Relaxed structures from a DFT study of Ta on Al's site in ScAl7N8 (Cm)

They can include metastable forms and reference structures, such as a clean host or a free molecule. Learned potentials proposed many of the starting structures, and made any amorphous part.

A periodic cell (Al55N64Sc8Ta, charge +2), relaxed in r2SCAN:
128
Lattice="-10.0372 -6.3218 -0.0035 10.0372 -6.3218 0.0035 0.0141 -6.3218 10.9645" pbc="T T T"
N -2.946 -9.489 -0.002
Al 0.034 -9.475 0.02
N 1.991 -9.471 0.013
Ta -5.066 -6.319 0.005
N -3.074 -6.322 0.017
Al 5.063 -6.321 0.029
N 7.014 -6.321 0.016
N -2.946 -3.154 -0.001
Al 0.034 -3.168 0.019
N 1.991 -3.172 0.013
Al -2.444 -11.064 0.947
Al 7.593 -7.901 0.95
N -0.554 -10.975 0.98
Al 2.485 -11.034 0.966
Al -2.438 -7.967 0.974
N -0.579 -7.988 0.986
Al -7.553 -7.931 0.962
N -5.621 -7.853 1.028
Al 2.556 -7.875 0.952
N 4.441 -7.798 0.998
N -5.621 -4.789 1.029
Al 2.557 -4.767 0.952
N 4.441 -4.845 0.998
Al -2.438 -4.675 0.974
N -0.579 -4.655 0.986
N -0.554 -1.667 0.979
Al -4.97 -11.091 2.753
N -3.064 -11.078 2.75
Al 5.072 -11.059 2.825
Al 0.028 -11.044 2.757
N 1.942 -11.047 2.764
Al -10.009 -7.921 2.753
N -8.096 -7.918 2.761
Al -4.965 -7.906 2.821
N -3.075 -7.89 2.755
Al 0.043 -7.918 2.753
N 1.948 -7.916 2.756
Al 5.067 -7.874 2.757
N 6.974 -7.888 2.754
N -3.075 -4.753 2.755
Al 0.043 -4.724 2.753
N 1.948 -4.728 2.756
N -0.622 -9.479 3.54
N -5.636 -6.322 3.531
N 4.399 -6.322 3.546
N -0.622 -3.164 3.54
Al 2.509 -12.643 3.648
Al -2.498 -9.493 3.647
Al 2.515 -6.322 3.643
Al -2.427 -12.643 3.656
N -0.51 -12.643 3.663
Al -7.457 -9.49 3.663
N -5.536 -9.494 3.664
Al 2.58 -9.475 3.666
N 4.501 -9.471 3.667
Al 7.539 -9.473 3.65
Al -2.427 -6.321 3.667
N -0.517 -6.321 3.658
N -2.941 -12.643 5.477
Al 0.05 -12.643 5.511
N 2.004 -12.643 5.498
Sc 5.012 -12.643 5.49
N -7.967 -9.478 5.478
Al -4.97 -9.481 5.506
N -3.021 -9.482 5.496
Sc -0.001 -9.483 5.479
N 2.071 -9.487 5.481
Al 5.067 -9.484 5.509
N 7.017 -9.482 5.5
Sc 10.037 -9.482 5.482
N -2.954 -6.322 5.48
Al 0.044 -6.322 5.508
N 1.997 -6.322 5.497
Sc 5.026 -6.322 5.475
Al -2.447 -14.209 6.412
Al 2.565 -14.238 6.427
Al -2.448 -11.077 6.412
Al 7.582 -11.079 6.428
Al -7.482 -11.044 6.41
Al 2.565 -11.048 6.427
Al -2.455 -7.886 6.425
Al 2.555 -7.921 6.414
N -0.569 -14.128 6.473
N -0.569 -11.158 6.473
N -5.599 -10.965 6.45
N 4.451 -10.966 6.474
N -5.586 -7.999 6.47
N 4.439 -8 6.453
N -0.574 -7.808 6.467
N -0.574 -4.835 6.466
N -3.071 -14.24 8.233
Al 0.049 -14.205 8.227
N 1.954 -14.206 8.239
N -8.094 -11.065 8.227
Al 0.049 -11.082 8.227
N 1.954 -11.08 8.239
Al 5.068 -11.055 8.227
N 6.975 -11.05 8.243
Al -4.964 -10.989 8.173
N -3.072 -11.046 8.233
Al 5.074 -7.976 8.176
Al -4.97 -7.91 8.223
N -3.063 -7.915 8.24
Al 0.03 -7.891 8.222
N 1.943 -7.901 8.23
Al 0.03 -4.752 8.222
N -0.619 -12.644 9.034
N -5.628 -9.48 9.035
N 4.409 -9.485 9.038
N -0.595 -6.321 9.037
Al -2.417 -15.811 9.132
N -0.506 -15.799 9.144
Al 2.518 -15.795 9.117
Al -7.509 -12.644 9.074
N -5.562 -12.644 9.056
Al -2.477 -12.643 9.058
Al 2.602 -12.643 9.136
Al 7.551 -12.643 9.126
Al -2.417 -9.476 9.132
N -0.506 -9.488 9.144
Al 2.518 -9.492 9.117
N 4.519 -12.643 9.15
Sc 5.043 -15.747 10.959
Sc -9.983 -12.643 10.953
N -7.844 -12.644 10.952
Sc 0.037 -12.643 10.959
N 2.093 -12.643 10.96
Sc 5.043 -9.541 10.959

A periodic cell (Al55N64Sc8Ta, atomic moments summing to 1.3 μB), relaxed in r2SCAN:
128
Lattice="-10.0372 -6.3218 -0.0035 10.0372 -6.3218 0.0035 0.0141 -6.3218 10.9645" pbc="T T T"
Al 0.025 -9.482 0.027
N 1.979 -9.481 0.018
Sc 5.018 -9.476 0.022
N 2.063 -6.318 0.001
Al 5.051 -6.298 0.036
N 7.004 -6.323 0.018
N -2.946 -3.152 0.001
Al 0.024 -3.164 0.025
N 1.967 -3.168 0.01
Al -2.458 -11.058 0.937
Al -2.461 -7.933 0.932
Al 2.553 -7.88 0.946
Al 7.582 -7.903 0.944
Al 2.571 -4.751 0.942
Al -2.464 -4.715 0.947
N -0.56 -10.991 0.981
Al 2.542 -11.048 0.974
N -0.576 -7.996 0.993
Al -7.533 -7.942 0.988
N 4.437 -7.795 0.991
N 4.445 -4.807 0.983
N -0.583 -4.645 0.991
N -0.564 -1.656 0.981
N -5.631 -4.783 1.066
N -5.692 -7.89 1.201
Al -4.985 -11.067 2.735
Al 0.041 -7.92 2.749
Al 0.041 -4.72 2.746
N -3.071 -11.072 2.75
N 1.932 -11.056 2.772
Al 0.028 -11.049 2.754
Al -10.024 -7.917 2.758
N -8.129 -7.914 2.786
N -3.066 -7.885 2.759
N 1.949 -7.917 2.759
Al 5.053 -7.875 2.751
N 6.965 -7.887 2.755
N -3.073 -4.759 2.758
Al -4.976 -4.749 2.796
N 1.949 -4.72 2.757
Al -4.966 -7.895 2.859
N -0.619 -9.482 3.543
N 4.403 -6.312 3.547
N -0.632 -3.164 3.542
Al -2.497 -9.485 3.638
Al 7.528 -9.483 3.643
N -5.639 -6.308 3.593
Al 2.52 -6.317 3.637
Al -2.442 -12.638 3.653
N -0.529 -12.64 3.668
Al 2.512 -12.645 3.661
Al -7.454 -9.481 3.667
N -5.535 -9.493 3.703
Al 2.587 -9.483 3.662
N 4.505 -9.468 3.678
Al -2.425 -6.321 3.663
N -0.509 -6.32 3.661
N -2.95 -12.641 5.476
Al 0.042 -12.645 5.51
N 1.99 -12.646 5.511
Sc 5.031 -12.644 5.514
N -7.976 -9.478 5.483
Al -4.968 -9.475 5.515
N -3.015 -9.477 5.496
Sc 0.003 -9.482 5.479
N 2.072 -9.488 5.48
Al 5.065 -9.488 5.514
N 7.019 -9.488 5.498
Sc 10.031 -9.481 5.48
N -2.936 -6.324 5.484
Al 0.048 -6.322 5.509
N 2.003 -6.322 5.497
Sc 5.013 -6.32 5.487
Al -2.459 -14.209 6.414
Al 2.559 -14.24 6.434
Al -2.452 -11.077 6.415
Al 2.561 -11.05 6.431
Al 7.584 -11.08 6.432
Al -7.48 -11.04 6.416
N -5.6 -10.948 6.44
Al -2.451 -7.887 6.43
Al 2.569 -7.926 6.418
N -0.576 -14.13 6.468
N -0.574 -11.156 6.465
N 4.444 -10.973 6.47
N -5.593 -7.999 6.485
N 4.449 -8.009 6.46
N -0.572 -7.807 6.469
N -0.573 -4.838 6.468
N -3.062 -14.245 8.22
Al 0.044 -14.209 8.226
N 1.95 -14.213 8.243
Al -10.008 -11.074 8.223
N -8.105 -11.064 8.224
Al 0.042 -11.083 8.223
N 1.941 -11.084 8.237
Al 5.062 -11.069 8.228
N 6.975 -11.057 8.241
Al -4.963 -10.978 8.166
N -3.063 -11.043 8.227
Al 5.061 -7.968 8.228
Al -4.976 -7.915 8.242
N -3.065 -7.915 8.242
Al 0.03 -7.892 8.227
N 1.932 -7.903 8.222
N -5.583 -12.59 8.927
N -0.606 -12.644 9.018
N -5.634 -9.477 9.04
N 4.379 -9.531 8.985
N -0.599 -6.322 9.043
Al -2.425 -15.806 9.138
N -0.509 -15.802 9.141
Al 2.516 -15.803 9.128
Al -2.477 -12.652 9.09
Al -7.485 -12.649 9.058
Al 2.589 -12.644 9.143
Al 7.546 -12.644 9.137
Al -2.425 -9.482 9.14
N -0.514 -9.488 9.142
Al 2.514 -9.491 9.118
N 4.506 -12.652 9.151
Sc -5.006 -15.724 10.918
Ta -5.121 -12.778 10.881
N -7.826 -12.658 10.942
N -2.912 -15.82 10.96
Sc -9.954 -12.646 10.953
N -2.976 -12.635 10.96
Sc 0.004 -12.642 10.961

A periodic cell (Al55N64Sc8Ta, charge -2, atomic moments summing to 1.2 μB), relaxed in r2SCAN:
128
Lattice="-10.0372 -6.3218 -0.0035 10.0372 -6.3218 0.0035 0.0141 -6.3218 10.9645" pbc="T T T"
N -2.927 -9.5 0
Al 0.014 -9.498 0.026
N 1.95 -9.5 0.008
N 1.987 -6.321 0
Al 5.012 -6.32 0.035
N 6.981 -6.322 0.01
N -2.929 -3.145 0
Al 0.014 -3.144 0.026
N 1.949 -3.144 0.007
N -2.735 -6.32 0.079
Al -2.497 -11.055 0.936
Al 2.536 -7.893 0.922
Al 7.539 -7.911 0.94
Al 2.537 -4.748 0.922
Al 2.516 -11.081 0.974
N -0.604 -10.988 0.993
N -0.557 -8.041 1.014
Al -7.523 -7.884 0.97
Al -2.446 -7.945 0.957
N 4.421 -7.841 0.962
N 4.421 -4.8 0.961
Al -2.444 -4.697 0.959
N -0.556 -4.601 1.015
N -0.605 -1.655 0.993
N -5.706 -7.819 1.131
N -5.703 -4.822 1.13
N -3.1 -11.075 2.749
Al 5.02 -7.897 2.721
Al 5.02 -4.746 2.72
N 1.886 -11.055 2.785
Al -0.006 -11.049 2.755
N -8.152 -7.91 2.782
Al -5.009 -7.877 2.787
N -3.093 -7.891 2.764
Al 0.041 -7.93 2.752
N 1.943 -7.923 2.761
N 6.937 -7.891 2.753
Al 10.03 -7.915 2.759
Al -5.009 -4.766 2.788
N -3.093 -4.753 2.764
Al 0.041 -4.714 2.752
N 1.943 -4.721 2.762
N -0.651 -9.482 3.549
N 4.391 -6.322 3.542
N -0.651 -3.161 3.549
Al -2.477 -12.644 3.646
Al -2.535 -9.481 3.636
Al 7.503 -9.485 3.64
N -5.661 -6.321 3.611
Al -2.443 -6.322 3.644
Al 2.512 -6.322 3.635
N -0.563 -12.643 3.661
Al 2.495 -12.643 3.653
Al -7.461 -9.474 3.654
N -5.552 -9.489 3.684
Al 2.577 -9.491 3.658
N 4.486 -9.475 3.689
N -0.52 -6.322 3.657
N -2.971 -12.644 5.466
Al 0.022 -12.644 5.495
N 1.965 -12.643 5.503
Sc 5.02 -12.644 5.511
N -7.979 -9.48 5.477
Al -4.998 -9.477 5.51
N -3.046 -9.475 5.485
Sc -0.008 -9.477 5.472
N 2.059 -9.485 5.481
Al 5.039 -9.487 5.515
N 6.992 -9.491 5.488
N -2.949 -6.322 5.472
Al 0.025 -6.322 5.507
N 1.985 -6.322 5.499
Sc 4.99 -6.322 5.497
Sc -0.008 -3.166 5.472
Al -2.468 -14.215 6.395
Al 2.538 -14.235 6.431
N -0.586 -14.135 6.439
N -0.587 -11.152 6.439
Al -2.469 -11.073 6.396
Al 2.539 -11.052 6.431
Al 7.553 -11.076 6.424
Al -7.481 -11.039 6.426
Al -2.484 -7.89 6.42
Al 2.557 -7.926 6.431
N 4.42 -10.975 6.472
N -5.604 -10.948 6.461
N -5.617 -7.991 6.469
N 4.435 -8.017 6.468
N -0.607 -7.807 6.457
N -0.607 -4.837 6.457
N -3.048 -14.272 8.177
Al 0.004 -14.201 8.213
N 1.907 -14.205 8.229
Al 5.022 -14.229 8.241
N -8.164 -11.051 8.206
Al 0.004 -11.087 8.213
N 1.906 -11.082 8.229
Al 5.022 -11.06 8.241
N 6.941 -11.056 8.235
Al 10.025 -11.069 8.22
Al -4.97 -10.992 8.242
N -3.05 -11.017 8.179
N -3.097 -7.911 8.232
Al -0.012 -7.897 8.216
N 1.873 -7.914 8.21
Al 5.068 -7.973 8.252
N -5.755 -12.641 8.846
N -0.645 -12.644 8.98
N 4.335 -9.531 8.99
N -5.701 -9.438 8.989
N -0.645 -6.322 9.016
Al -2.448 -15.801 9.138
N -0.537 -15.803 9.137
Al 2.478 -15.798 9.117
Al -7.597 -12.643 9.068
Al -2.562 -12.645 9.121
N 4.464 -12.645 9.147
Al 7.504 -12.644 9.124
Al -2.449 -9.488 9.138
N -0.538 -9.485 9.138
Al 2.479 -9.49 9.117
Al 2.534 -12.644 9.152
Ta -4.941 -12.648 10.626
Sc -5.01 -15.641 10.919
N -7.978 -12.643 10.932
Sc -5.012 -9.64 10.924
Sc -0.149 -12.643 10.962
Sc 10.021 -12.643 10.961

A periodic cell (Al55N64Sc8Ta, charge -1, atomic moments summing to 0.7 μB), relaxed in r2SCAN:
128
Lattice="-10.0372 -6.3218 -0.0035 10.0372 -6.3218 0.0035 0.0141 -6.3218 10.9645" pbc="T T T"
Al 0.033 -9.489 0.03
N 1.977 -9.495 0.017
N 2.054 -6.322 0.006
Al 5.044 -6.321 0.038
N 7.006 -6.32 0.015
Al 0.028 -3.153 0.029
N 1.966 -3.152 0.016
Al -2.471 -11.053 0.937
Al -2.451 -7.93 0.916
Al 2.574 -7.898 0.935
Al 7.563 -7.908 0.941
Al -2.443 -4.698 0.929
Al 2.574 -4.744 0.934
Al 2.52 -11.074 0.994
N -0.574 -10.983 0.992
N -0.561 -8.007 0.997
Al -7.536 -7.895 0.99
N 4.453 -7.843 0.969
N 4.452 -4.802 0.969
N -0.561 -4.631 1.002
N -0.577 -1.658 0.992
N -5.726 -7.811 1.167
N -5.699 -4.828 1.188
N -3.08 -7.878 2.739
Al 0.052 -7.925 2.745
Al 5.048 -7.896 2.732
N -3.073 -4.762 2.749
Al 0.052 -4.719 2.75
Al 5.046 -4.749 2.729
N -3.078 -11.073 2.751
N 1.901 -11.056 2.801
Al 5.05 -11.085 2.842
Al 0.009 -11.048 2.763
Al -10.032 -7.915 2.761
N -8.143 -7.91 2.8
Al -4.997 -7.88 2.817
N 1.958 -7.923 2.758
N 6.962 -7.891 2.757
N 1.957 -4.722 2.759
N -0.634 -9.474 3.544
N 4.408 -6.323 3.538
N -0.634 -3.168 3.546
Al -2.514 -9.474 3.627
Al 7.525 -9.488 3.637
N -5.643 -6.325 3.639
Al -2.423 -6.323 3.647
Al 2.529 -6.323 3.635
Al -2.455 -12.641 3.653
N -0.546 -12.641 3.673
Al 2.509 -12.645 3.672
Al -7.449 -9.477 3.661
N -5.534 -9.494 3.691
Al 2.591 -9.488 3.667
N 4.506 -9.468 3.704
N -0.502 -6.323 3.659
N -2.953 -12.644 5.477
Al 0.038 -12.643 5.51
N 1.981 -12.643 5.521
Sc 5.049 -12.647 5.536
N -7.964 -9.48 5.483
Al -4.973 -9.477 5.51
N -3.019 -9.473 5.487
Sc 0.006 -9.481 5.472
N 2.074 -9.486 5.489
Al 5.066 -9.488 5.524
N 7.02 -9.492 5.496
N -2.919 -6.323 5.475
Al 0.053 -6.323 5.507
N 2.011 -6.324 5.499
Sc 5.01 -6.327 5.488
Sc 0.006 -3.162 5.473
Al -2.454 -14.215 6.406
Al 2.565 -14.239 6.435
Al -2.458 -11.071 6.404
Al 7.589 -11.079 6.429
Al -7.466 -11.041 6.422
Al 2.566 -11.05 6.436
Al -2.449 -7.888 6.424
Al 2.575 -7.927 6.431
N -0.573 -14.135 6.459
N -0.577 -11.151 6.459
N -5.586 -10.954 6.452
N 4.446 -10.971 6.486
N -5.592 -8 6.481
N 4.455 -8.014 6.469
N -0.569 -7.809 6.466
N -0.568 -4.837 6.464
N -3.04 -14.244 8.212
Al 0.056 -14.215 8.216
N 1.951 -14.213 8.24
N -8.107 -11.066 8.22
Al 0.054 -11.073 8.215
N 1.948 -11.077 8.24
N 6.972 -11.052 8.237
Al -4.967 -10.99 8.21
N -3.052 -11.044 8.212
Al 5.081 -7.983 8.233
Al -4.982 -7.914 8.246
N -3.066 -7.914 8.233
Al 0.031 -7.89 8.225
N 1.929 -7.899 8.228
Al 0.033 -4.755 8.224
Al 5.055 -11.056 8.251
N -5.598 -12.648 8.906
N -0.569 -12.644 8.992
N -5.654 -9.456 9.008
N 4.377 -9.521 9.015
N -0.614 -6.322 9.026
Al -2.419 -15.805 9.141
N -0.504 -15.805 9.138
Al 2.517 -15.805 9.127
Al -7.494 -12.642 9.083
Al -2.428 -12.642 9.058
Al 2.585 -12.644 9.149
N 4.504 -12.647 9.149
Al 7.535 -12.644 9.13
Al -2.427 -9.483 9.142
N -0.511 -9.484 9.139
Al 2.515 -9.486 9.13
Ta -4.957 -12.638 10.799
N -7.919 -12.642 10.937
N -2.833 -12.628 10.93
N -2.899 -15.822 10.958
Sc -4.995 -15.651 10.951
Sc -10.011 -12.641 10.954
Sc -0.027 -12.64 10.96
Sc -5.009 -9.631 10.956
N -2.913 -9.462 10.961

A periodic cell (Al55N64Sc8Ta, charge +1, atomic moments summing to 0.7 μB), relaxed in r2SCAN:
128
Lattice="-10.0372 -6.3218 -0.0035 10.0372 -6.3218 0.0035 0.0141 -6.3218 10.9645" pbc="T T T"
Al 0.027 -9.478 0.02
N 1.979 -9.473 0.013
Sc 5.046 -9.448 0.007
N -3.032 -6.32 -0.001
Al 5.064 -6.322 0.03
N 7.014 -6.321 0.018
N -2.931 -3.152 -0.002
Al 0.026 -3.166 0.02
N 1.977 -3.172 0.013
Sc 5.047 -3.195 0.007
Al -2.441 -11.061 0.942
Al -2.456 -7.923 0.941
Al 2.556 -7.879 0.947
Al 7.596 -7.904 0.945
Al 2.556 -4.765 0.947
Al -2.456 -4.719 0.942
N -0.548 -10.992 0.975
Al 2.508 -11.02 0.978
N -0.579 -7.997 0.987
Al -7.533 -7.947 0.975
N 4.441 -7.803 0.991
N 4.441 -4.841 0.99
N -0.579 -4.646 0.988
N -0.548 -1.65 0.975
N -5.652 -7.894 1.078
N -5.646 -4.751 1.078
Al -4.975 -11.084 2.746
N -3.064 -11.079 2.749
Al 0.038 -7.919 2.748
Al 0.037 -4.724 2.748
Al 5.076 -11.058 2.818
Al 0.029 -11.049 2.756
N 1.935 -11.049 2.771
Al -10.009 -7.916 2.753
N -8.104 -7.917 2.769
Al -4.963 -7.908 2.814
N -3.072 -7.889 2.752
N 1.947 -7.918 2.755
Al 5.063 -7.881 2.75
N 6.974 -7.887 2.753
N -3.071 -4.755 2.753
N 1.947 -4.726 2.755
N -0.619 -9.484 3.537
N -5.634 -6.322 3.547
N 4.404 -6.322 3.543
N -0.619 -3.159 3.538
Al -2.496 -9.486 3.637
Al 7.542 -9.48 3.641
Al 2.518 -6.322 3.639
Al -2.429 -12.643 3.659
N -0.516 -12.643 3.665
Al 2.514 -12.644 3.65
Al -7.452 -9.49 3.663
N -5.532 -9.495 3.677
Al 2.586 -9.476 3.666
N 4.506 -9.471 3.681
Al -2.424 -6.322 3.655
N -0.511 -6.322 3.662
N -2.944 -12.644 5.479
Al 0.053 -12.643 5.511
N 2.007 -12.644 5.501
Sc 5.019 -12.644 5.497
N -7.966 -9.476 5.478
Al -4.966 -9.477 5.507
N -3.016 -9.482 5.492
Sc 0.001 -9.48 5.475
N 2.071 -9.489 5.48
Al 5.071 -9.488 5.511
N 7.021 -9.483 5.496
N -2.949 -6.322 5.474
Al 0.044 -6.322 5.508
N 1.998 -6.322 5.496
Sc 5.022 -6.322 5.476
Sc 0.001 -3.163 5.476
Al -2.442 -14.209 6.413
Al 2.564 -14.239 6.431
Al -2.443 -11.078 6.413
Al 7.581 -11.08 6.425
Al -7.479 -11.041 6.406
N -5.597 -10.957 6.443
Al 2.564 -11.048 6.431
N 4.441 -8.008 6.447
Al -2.456 -7.885 6.422
Al 2.559 -7.925 6.41
N -0.564 -14.13 6.467
N -0.564 -11.157 6.467
N 4.451 -10.966 6.483
N -5.586 -8 6.479
N -0.576 -7.806 6.469
N -0.576 -4.838 6.469
N -3.063 -14.24 8.225
Al 0.051 -14.205 8.225
N 1.958 -14.21 8.242
Al -10.006 -11.072 8.219
N -8.097 -11.065 8.22
Al 0.051 -11.082 8.225
N 1.958 -11.078 8.242
Al 5.069 -11.051 8.239
N 6.979 -11.051 8.243
Al -4.956 -10.992 8.166
N -3.064 -11.048 8.225
Al 5.083 -7.975 8.169
Al -4.968 -7.915 8.235
N -3.058 -7.915 8.239
Al 0.031 -7.893 8.223
N 1.94 -7.902 8.223
Al -7.499 -12.644 9.048
N -5.573 -12.645 8.969
N -0.607 -12.644 9.023
N -5.628 -9.49 9.039
N 4.408 -9.477 9.043
N -0.59 -6.322 9.046
Al -2.417 -15.804 9.133
N -0.507 -15.801 9.14
Al 2.518 -15.8 9.123
Al -2.478 -12.644 9.096
Al 2.597 -12.644 9.141
Al 7.552 -12.644 9.133
Al -2.418 -9.483 9.133
N -0.508 -9.487 9.139
Al 2.517 -9.488 9.123
N 4.515 -12.644 9.151
Sc -9.944 -12.643 10.949
N -7.79 -12.645 10.943
Ta -5.178 -12.647 10.913
N -2.916 -15.813 10.962
Sc 0.012 -12.643 10.962
N 2.083 -12.644 10.963

A periodic cell (Al27N32Sc4Ta, atomic moments summing to 1.3 μB), relaxed in r2SCAN:
64
Lattice="-5.0116 6.3218 5.4805 5.0116 6.3218 -5.4805 -5.0257 6.3218 -5.484" pbc="T T T"
Al 0.012 11.039 -8.172
N -0.628 9.457 -7.394
Al -2.508 9.461 -7.295
Al -2.439 12.634 -7.272
N -0.527 12.632 -7.261
Sc -4.92 6.31 -5.465
N -2.769 6.312 -5.451
Ta -0.302 6.309 -5.458
Sc 0.038 9.508 -5.457
N -2.959 12.631 -5.455
N 2.032 6.312 -5.436
Al -4.997 9.452 -5.432
N -3.053 9.484 -5.444
N 2.098 9.46 -5.443
Sc -5.03 12.632 -5.442
Al -4.998 15.814 -5.432
N -3.055 15.781 -5.444
Al 2.566 7.876 -4.513
N -5.57 7.952 -4.464
Al -2.499 7.953 -4.461
N -5.601 10.932 -4.498
Al -2.461 11.072 -4.516
N -0.584 11.158 -4.468
Al -2.462 14.192 -4.518
N -5.602 14.332 -4.499
N -5.571 17.314 -4.464
N -0.636 7.973 -4.345
Al -4.955 11.008 -2.763
Al -4.955 14.259 -2.765
N -3.097 4.712 -2.663
N 1.964 4.741 -2.685
Al -4.999 7.904 -2.692
N -3.096 7.909 -2.665
N 1.965 7.882 -2.685
N -3.055 11.034 -2.704
Al 0.019 11.068 -2.709
N -3.055 14.231 -2.706
Al 0.067 4.717 -2.646
Al 0.069 7.902 -2.644
N -5.586 12.634 -2.052
N -0.612 6.31 -1.909
N -5.64 9.487 -1.913
Al -7.468 12.633 -1.89
N -0.603 12.633 -1.893
Al -2.424 3.14 -1.784
N -0.517 3.128 -1.773
Al -2.499 6.31 -1.805
Al -7.52 9.483 -1.813
Al -2.423 9.48 -1.786
N -0.517 9.492 -1.773
Al -2.502 12.633 -1.791
Sc -4.974 9.436 0.023
N -2.913 9.484 0.036
Al -4.969 6.31 0.058
N -3.016 6.311 0.052
Al -2.447 4.707 0.971
N -5.596 7.784 1.01
Al -2.448 7.915 0.97
Al -7.517 10.992 1.019
Al -2.447 11.068 0.967
N -5.656 10.967 1.136
N -3.091 4.733 2.772
Al -4.993 7.875 2.769
N -3.09 7.889 2.772

A periodic cell (Al55N64Sc8Ta, charge -2, atomic moments summing to 1.1 μB), relaxed in r2SCAN:
128
Lattice="-10.0372 -6.3218 -0.0035 10.0372 -6.3218 0.0035 0.0141 -6.3218 10.9645" pbc="T T T"
N -2.903 -9.509 0.001
Al 0.033 -9.505 0.024
N 1.962 -9.501 0.009
N 2.014 -6.322 0.002
Al 5.024 -6.322 0.033
N 6.992 -6.322 0.012
N -2.904 -3.136 0.001
Al 0.033 -3.138 0.024
N 1.962 -3.143 0.009
N -2.688 -6.321 0.097
Al -2.485 -11.062 0.938
Al 2.556 -7.9 0.924
Al 7.552 -7.904 0.942
Al 2.557 -4.744 0.924
Al 2.517 -11.096 0.965
N -0.595 -10.983 0.999
Al -2.4 -7.986 0.978
N -0.53 -8.038 1.012
Al -7.521 -7.87 0.962
N 4.438 -7.841 0.964
N 4.439 -4.802 0.963
Al -2.4 -4.658 0.978
N -0.53 -4.605 1.012
N -0.595 -1.66 0.999
N -5.703 -7.797 1.1
N -5.702 -4.846 1.1
Al 5.033 -7.895 2.724
Al 5.033 -4.748 2.724
N -3.088 -11.076 2.752
N 1.9 -11.053 2.788
Al 0.008 -11.049 2.757
N -8.138 -7.912 2.784
Al -5.013 -7.876 2.775
N -3.086 -7.893 2.759
Al 0.062 -7.928 2.756
N 1.96 -7.921 2.763
N 6.949 -7.89 2.755
Al -5.013 -4.766 2.775
N -3.086 -4.75 2.759
Al 0.061 -4.715 2.756
N 1.96 -4.723 2.763
Al 0.008 -1.594 2.757
N -0.639 -9.478 3.549
N 4.407 -6.322 3.547
N -0.64 -3.165 3.549
Al -2.462 -12.644 3.649
Al -2.524 -9.483 3.639
Al 7.513 -9.483 3.643
N -5.649 -6.321 3.605
Al -2.435 -6.322 3.644
Al 2.53 -6.322 3.642
N -0.548 -12.643 3.663
Al 2.504 -12.643 3.653
Al -7.449 -9.474 3.656
N -5.539 -9.485 3.68
Al 2.589 -9.491 3.66
N 4.498 -9.48 3.683
N -0.511 -6.322 3.656
Sc -5.031 -12.644 5.506
N -2.953 -12.644 5.466
Al 0.037 -12.644 5.498
N 1.981 -12.643 5.505
Sc 5.027 -12.643 5.51
N -7.963 -9.484 5.48
Al -4.988 -9.483 5.517
N -3.034 -9.472 5.482
Sc 0.008 -9.475 5.473
N 2.075 -9.48 5.484
Al 5.049 -9.482 5.521
N 7.003 -9.493 5.485
N -2.941 -6.322 5.47
Al 0.041 -6.322 5.509
N 1.999 -6.322 5.503
Sc 0.008 -3.169 5.473
Al -2.456 -14.219 6.39
Al 2.552 -14.238 6.432
N -0.571 -14.137 6.44
N -0.571 -11.15 6.44
Al -2.456 -11.068 6.391
Al 7.564 -11.076 6.425
Al -7.46 -11.043 6.439
Al 2.552 -11.049 6.432
Al -2.473 -7.889 6.421
Al 2.578 -7.922 6.443
N -5.584 -10.951 6.476
N 4.432 -10.973 6.474
N -5.605 -7.991 6.47
N 4.454 -8.013 6.481
N -0.595 -7.807 6.456
N -0.596 -4.837 6.456
N -3.029 -14.273 8.172
Al 0.024 -14.207 8.212
N 1.924 -14.207 8.232
N -8.15 -11.058 8.215
Al 0.024 -11.08 8.212
N 1.924 -11.08 8.232
N 6.948 -11.053 8.234
N -3.031 -11.015 8.172
Al 5.032 -11.047 8.243
Al -5.006 -7.918 8.239
N -3.089 -7.913 8.23
Al 0.005 -7.891 8.218
N 1.887 -7.908 8.219
Al 0.005 -4.753 8.217
Al -4.965 -14.247 8.294
Al -4.966 -11.039 8.291
N -5.722 -12.643 8.903
N -0.619 -12.644 8.983
N -5.686 -9.452 8.999
N 4.351 -9.514 9.002
N -0.647 -6.322 9.009
Al -2.434 -15.802 9.133
N -0.522 -15.804 9.137
Al 2.493 -15.806 9.119
Al -7.547 -12.644 9.1
Al -2.52 -12.644 9.069
Al 2.556 -12.643 9.15
N 4.48 -12.643 9.144
Al 7.508 -12.644 9.12
Al -2.435 -9.486 9.133
N -0.522 -9.483 9.137
Al 2.493 -9.482 9.119
Ta -4.684 -12.646 10.743
Sc -4.993 -15.644 10.921
N -8.018 -12.644 10.944
Sc -4.994 -9.642 10.921
Sc -0.104 -12.643 10.96
Sc 10.005 -12.644 10.956
